Relaxed structures from a DFT study of these cases:
- bulk tetragonal (P4mm) PbTiO3; at -2% biaxial strain in its (001) plane
- bulk fcc Pt; stress-free
- a shorted capacitor of tetragonal (P4mm) PbTiO3 (001) between Pt(001) electrodes; 17 cation planes thick, ending in TiO2, at -2% biaxial strain, fcc Pt strained to fit the film, abrupt single-domain model

They can include metastable forms, forms that only their symmetry keeps from distorting, and reference structures, such as a clean host or a free molecule. Many lattices were held, and may come from another functional. Learned potentials proposed many of the starting structures, and made any amorphous part.

The film's bulk crystal (PbTiO3), relaxed in r2SCAN+rVV10 with the lattice of its (001) plane held:
{"group": "P4mm", "cell": {"a": 3.801, "c": 4.436}, "sites": [["O", "1b", 0.5, 0.5, 0.8711], ["O", "2c", 0, 0.5, 0.3747], ["Pb", "1a", 0, 0, 0.0138], ["Ti", "1b", 0.5, 0.5, 0.4758]]}

A periodic stack of film and electrode (26 O, 8 Pb, 10 Pt and 9 Ti atoms), relaxed in r2SCAN+rVV10 with its third lattice vector free:
53
Lattice="3.8009 0 0 0 3.8009 0 0 0 48.6582" pbc="T T T"
Pb 0 0 0.044
O 1.9 0 1.637
O 0 1.9 1.637
Ti 1.9 1.9 2.095
O 1.9 1.9 3.846
Pb 0 0 4.504
O 1.9 0 6.1
O 0 1.9 6.1
Ti 1.9 1.9 6.559
O 1.9 1.9 8.309
Pb 0 0 8.961
O 1.9 0 10.555
O 0 1.9 10.555
Ti 1.9 1.9 11.013
O 1.9 1.9 12.763
Pb 0 0 13.412
O 1.9 0 15.005
O 0 1.9 15.005
Ti 1.9 1.9 15.461
O 1.9 1.9 17.211
Pb 0 0 17.863
O 1.9 0 19.458
O 0 1.9 19.458
Ti 1.9 1.9 19.914
O 1.9 1.9 21.665
Pb 0 0 22.322
O 1.9 0 23.919
O 0 1.9 23.919
Ti 1.9 1.9 24.378
O 1.9 1.9 26.128
Pb 0 0 26.785
O 1.9 0 28.38
O 0 1.9 28.38
Ti 1.9 1.9 28.84
O 1.9 1.9 30.589
Pb 0 0 31.254
O 1.9 0 32.83
O 0 1.9 32.83
Ti 1.9 1.9 33.394
Pt 1.9 0 35.556
Pt 0 1.9 35.556
Pt 0 0 37.619
Pt 1.9 1.9 37.622
Pt 1.9 0 39.687
Pt 0 1.9 39.687
Pt 0 0 41.756
Pt 1.9 1.9 41.756
Pt 1.9 0 43.847
Pt 0 1.9 43.847
O 1.9 0 45.895
O 0 1.9 45.895
Ti 1.9 1.9 46.304
O 1.9 1.9 48.057
